Relaxed structures: I4/mmm HfH2(112) on Fm-3m TiC(100)

6 cells of HfH2(112) on 10 of TiC(100), with [11-1] along [01-2]; the film is strained by −0.9% and −0.9% in the plane and +1.4% along its normal. The learned potential PET-MAD placed the film on the substrate, for up to three pairs of terminations. DFT then relaxed up to 6 Å on each side of the interface, with the rest of the substrate held and the rest of the film rigid, and the same atoms of each slab alone.

The interface (60 C, 84 H, 42 Hf and 60 Ti atoms), relaxed in r2SCAN+rVV10:
246
Lattice="3.0589 9.1767 0 -9.1767 3.0589 0 0 0 38.4" pbc="T T F"
C -0.001 0 7.675
C -6.119 3.059 7.675
C -3.06 3.059 7.675
C -0.001 3.059 7.675
C -6.119 6.118 7.675
C -3.06 6.118 7.675
C -0.001 6.118 7.675
C -6.119 9.177 7.675
C -3.06 9.177 7.675
C -0.001 9.177 7.675
Ti -4.59 1.53 7.775
Ti -1.531 1.53 7.775
Ti -7.649 4.589 7.775
Ti -4.59 4.589 7.775
Ti -1.531 4.589 7.775
Ti 1.528 4.589 7.775
Ti -4.59 7.648 7.775
Ti -1.531 7.648 7.775
Ti 1.528 7.648 7.775
Ti -4.59 10.707 7.775
C -1.531 1.529 9.848
C -7.649 4.588 9.848
C -4.59 4.588 9.848
C -1.531 4.588 9.848
C 1.528 4.588 9.848
C -4.59 7.647 9.848
C -1.531 7.647 9.848
C 1.528 7.647 9.848
C -4.59 10.706 9.848
C -1.531 10.706 9.848
Ti -0.001 0.002 9.864
Ti -6.119 3.061 9.864
Ti -3.06 3.061 9.864
Ti -0.001 3.061 9.864
Ti -6.119 6.12 9.864
Ti -3.06 6.12 9.864
Ti -0.001 6.12 9.864
Ti -6.119 9.178 9.864
Ti -3.06 9.178 9.864
Ti -0.001 9.178 9.864
C 0 -0.001 12.001
Ti -4.589 1.532 12.009
Ti -1.531 1.532 12.009
C -6.118 3.058 12.001
C -3.059 3.058 12.001
C 0 3.058 12.001
Ti -7.648 4.591 12.009
Ti -4.589 4.591 12.009
Ti -1.531 4.591 12.009
Ti 1.528 4.591 12.009
C -6.118 6.117 12.001
C -3.059 6.117 12.001
C 0 6.117 12.001
Ti -4.589 7.649 12.009
Ti -1.531 7.649 12.009
Ti 1.528 7.649 12.009
C -6.118 9.176 12.001
C -3.059 9.176 12.001
C 0 9.176 12.001
Ti -4.589 10.708 12.009
Ti 0.001 0.003 14.147
Ti 0.006 3.066 14.145
Ti -3.067 6.113 14.146
Ti -3.062 9.177 14.148
C -1.53 1.533 14.172
Ti -6.12 3.064 14.161
Ti -3.066 3.053 14.155
C -7.64 4.594 14.182
C -4.597 4.586 14.187
C -1.531 4.59 14.156
Ti -6.118 6.119 14.162
Ti 0.004 6.127 14.154
C -4.597 7.644 14.182
C -1.531 7.647 14.173
C -7.641 7.653 14.186
C 1.528 7.653 14.181
Ti -6.117 9.175 14.161
Ti -0.001 9.178 14.151
C -4.589 10.708 14.171
C -1.53 10.704 14.182
C 0.003 0.014 16.304
Ti -1.527 1.528 16.274
C -3.069 3.039 16.346
C 0.015 3.083 16.299
Ti -7.633 4.623 16.307
Ti -4.61 4.561 16.311
Ti -1.531 4.591 16.254
C -3.076 6.097 16.301
C 0.007 6.141 16.345
Ti -4.603 7.617 16.308
Ti -7.628 7.678 16.308
Ti -1.536 7.653 16.275
Ti 1.529 7.652 16.3
C -3.064 9.167 16.308
Ti -4.589 10.708 16.282
Ti -1.532 10.704 16.303
C -6.117 3.062 16.372
C -6.119 6.12 16.422
C -6.121 9.177 16.37
C -0.001 9.178 16.37
Ti -9.142 3.1 18.311
Ti -0.033 3.157 18.303
Ti -3.029 6.025 18.307
Ti -3.098 9.142 18.32
Ti -2.99 3.005 18.406
C -1.531 4.59 18.39
Ti -0.073 6.175 18.404
Ti -6.058 9.205 18.449
Ti -0.001 9.177 18.432
Ti -6.18 3.035 18.454
C -4.592 10.709 18.469
C -1.457 1.58 18.551
C -7.698 4.615 18.61
Ti -6.117 6.12 18.557
C -4.54 7.625 18.612
C -1.604 7.601 18.554
C 1.56 7.728 18.629
C -1.563 10.629 18.636
C -4.573 4.526 18.658
C 1.512 4.656 18.657
Hf 0.344 1.875 20.702
H -5.968 2.84 20.695
H -8.383 3.037 20.735
H -0.315 3.887 20.734
H -2.731 5.292 20.736
Hf -3.395 7.303 20.717
H -3.832 9.204 20.721
H -6.255 9.397 20.688
H -3.509 2.268 20.796
Hf -4.358 4.181 20.828
Hf 1.312 5.004 20.822
H -5.036 6.01 20.818
H -7.199 6.228 20.82
H 0.472 6.915 20.798
Hf 2.05 8.158 20.785
Hf -2.028 10.203 20.8
H -1.376 0.952 20.949
H -1.672 8.22 20.956
Hf -1.527 4.577 22.299
Hf -2.521 1.557 22.4
H -0.845 2.616 22.38
Hf -7.159 3.014 22.389
H -3.199 3.493 22.438
H 0.141 5.636 22.433
Hf -6.118 6.107 22.436
H -2.217 6.516 22.391
Hf -0.529 7.591 22.395
Hf -5.072 9.206 22.392
H -3.377 10.332 22.427
H -5.802 11.042 22.421
H -5.506 4.193 22.49
H -7.783 4.9 22.466
H -4.461 7.294 22.471
H -6.731 7.999 22.485
H 1.111 8.727 22.504
H -1.109 9.569 22.513
H -1.455 1.019 24.103
H -3.689 1.824 24.11
Hf 0.219 2.179 24.109
H -6.041 2.609 24.106
H -8.299 3.304 24.089
Hf -4.339 3.773 24.126
H -0.46 4.089 24.051
H -2.652 4.88 24.057
Hf 1.236 5.229 24.123
H -5.015 5.655 24.13
H -7.29 6.362 24.128
Hf -3.327 6.818 24.106
H 0.577 7.136 24.105
H -1.663 7.939 24.105
Hf 2.266 8.281 24.128
H -3.999 8.724 24.093
H -6.256 9.413 24.103
Hf -2.31 9.898 24.133
Hf -2.629 1.273 25.763
H -0.958 2.416 25.763
Hf -7.217 2.802 25.763
H -3.281 3.189 25.765
H -5.546 3.945 25.763
Hf -1.609 4.332 25.763
H -7.869 4.718 25.765
H 0.062 5.475 25.763
Hf -6.197 5.861 25.763
H -2.261 6.248 25.765
H -4.526 7.004 25.763
Hf -0.59 7.39 25.763
H -6.85 7.777 25.765
H 1.082 8.534 25.763
Hf -5.178 8.92 25.763
H -1.242 9.307 25.765
H -3.507 10.063 25.763
H -5.83 10.836 25.765
H -1.569 0.751 27.405
H -3.789 1.492 27.404
Hf 0.122 1.879 27.362
H -6.157 2.28 27.405
H -8.377 3.022 27.404
Hf -4.466 3.409 27.362
H -0.549 3.81 27.405
H -2.769 4.551 27.404
Hf 1.142 4.938 27.362
H -5.138 5.339 27.405
H -7.358 6.08 27.404
Hf -3.446 6.468 27.362
H 0.47 6.869 27.405
H -1.75 7.61 27.404
Hf 2.162 7.997 27.362
H -4.118 8.398 27.405
H -6.338 9.139 27.404
Hf -2.427 9.527 27.362
H -1.115 2.121 28.973
H -3.325 2.86 28.97
H -5.703 3.651 28.973
H -7.913 4.389 28.97
H -0.095 5.18 28.973
H -2.305 5.919 28.97
H -4.684 6.71 28.973
H -6.894 7.448 28.97
H 0.924 8.239 28.973
H -1.286 8.978 28.97
H -3.664 9.769 28.973
H -5.874 10.507 28.97
Hf -2.728 0.969 29.11
Hf -7.316 2.498 29.11
Hf -1.709 4.028 29.11
Hf -6.297 5.557 29.11
Hf -0.689 7.087 29.11
Hf -5.277 8.616 29.11
Hf 0.01 1.52 30.422
Hf -4.579 3.05 30.422
Hf 1.029 4.579 30.422
Hf -3.559 6.109 30.422
Hf 2.049 7.638 30.422
Hf -2.54 9.167 30.422
H -0.613 3.466 30.802
H -2.912 4.229 30.815
H -5.202 4.995 30.802
H -7.501 5.759 30.815
H 0.406 6.525 30.802
H -1.893 7.288 30.815
H -4.182 8.054 30.802
H -6.481 8.818 30.815
H 1.426 9.584 30.802
H -0.873 10.347 30.815
H -3.162 11.113 30.802
H -5.461 11.877 30.815

The strained slab of I4/mmm HfH2(112) alone (84 H and 42 Hf atoms), relaxed in r2SCAN+rVV10:
126
Lattice="3.0589 9.1767 0 -9.1767 3.0589 0 0 0 24" pbc="T T F"
H -1.294 1.383 6.972
H -3.636 2.164 6.973
H -5.883 2.913 6.973
H -8.224 3.693 6.972
H -0.275 4.442 6.972
H -2.616 5.223 6.973
H -4.863 5.972 6.973
H -7.205 6.752 6.972
H 0.745 7.5 6.972
H -1.597 8.282 6.973
H -3.843 9.031 6.973
H -6.185 9.811 6.972
Hf 0.345 2.556 7.303
Hf -4.243 4.086 7.305
Hf 1.364 5.614 7.303
Hf -3.224 7.145 7.305
Hf 2.384 8.673 7.303
Hf -2.204 10.204 7.305
Hf -2.5 1.667 8.629
Hf -7.089 3.197 8.629
Hf -1.48 4.726 8.629
Hf -6.07 6.256 8.629
Hf -0.461 7.785 8.629
Hf -5.05 9.315 8.629
H -0.861 2.816 8.767
H -3.122 3.569 8.768
H -5.451 4.346 8.767
H -7.711 5.099 8.767
H 0.158 5.875 8.767
H -2.102 6.628 8.768
H -4.431 7.404 8.768
H -6.692 8.158 8.767
H 1.178 8.934 8.767
H -1.082 9.687 8.768
H -3.411 10.463 8.768
H -5.672 11.217 8.767
H -1.459 1.125 10.349
H -3.66 1.859 10.349
H -6.047 2.655 10.349
H -8.248 3.389 10.349
H -0.439 4.184 10.349
H -2.64 4.918 10.349
H -5.028 5.714 10.349
H -7.229 6.447 10.349
H 0.581 7.243 10.349
H -1.62 7.977 10.349
H -4.008 8.773 10.349
H -6.209 9.506 10.349
Hf 0.241 2.246 10.37
Hf -4.347 3.776 10.37
Hf 1.261 5.305 10.37
Hf -3.328 6.835 10.37
Hf 2.28 8.364 10.37
Hf -2.308 9.894 10.37
Hf -2.614 1.331 11.999
H -0.942 2.474 11.999
Hf -7.202 2.86 11.999
H -3.266 3.247 12.001
H -5.531 4.003 11.999
Hf -1.594 4.389 11.999
H -7.854 4.776 12.001
H 0.077 5.533 11.999
Hf -6.182 5.919 11.999
H -2.246 6.306 12.001
H -4.511 7.062 11.999
Hf -0.574 7.448 11.999
H -6.834 7.835 12.001
H 1.097 8.591 11.999
Hf -5.163 8.978 11.999
H -1.226 9.365 12.001
H -3.491 10.121 11.999
H -5.815 10.894 12.001
H -1.554 0.809 13.641
H -3.774 1.55 13.64
Hf 0.137 1.937 13.598
H -6.142 2.338 13.641
H -8.362 3.08 13.64
Hf -4.451 3.467 13.598
H -0.534 3.868 13.641
H -2.754 4.609 13.64
Hf 1.157 4.996 13.598
H -5.122 5.397 13.641
H -7.343 6.138 13.64
Hf -3.431 6.526 13.598
H 0.486 6.927 13.641
H -1.735 7.668 13.64
Hf 2.177 8.055 13.598
H -4.103 8.456 13.641
H -6.323 9.197 13.64
Hf -2.412 9.585 13.598
H -1.1 2.179 15.209
H -3.31 2.918 15.206
H -5.688 3.709 15.209
H -7.898 4.447 15.206
H -0.08 5.238 15.209
H -2.29 5.977 15.206
H -4.669 6.768 15.209
H -6.878 7.506 15.206
H 0.939 8.297 15.209
H -1.27 9.036 15.206
H -3.649 9.826 15.209
H -5.859 10.565 15.206
Hf -2.713 1.027 15.346
Hf -7.301 2.556 15.346
Hf -1.693 4.086 15.346
Hf -6.282 5.615 15.346
Hf -0.674 7.145 15.346
Hf -5.262 8.674 15.346
Hf 0.025 1.578 16.658
Hf -4.564 3.108 16.658
Hf 1.044 4.637 16.658
Hf -3.544 6.167 16.658
Hf 2.064 7.696 16.658
Hf -2.524 9.225 16.658
H -0.598 3.524 17.038
H -5.186 5.053 17.038
H 0.422 6.583 17.038
H -4.167 8.112 17.038
H 1.441 9.641 17.038
H -3.147 11.171 17.038
H -2.897 4.287 17.051
H -7.485 5.817 17.051
H -1.877 7.346 17.051
H -6.466 8.876 17.051
H -0.858 10.405 17.051
H -5.446 11.934 17.051
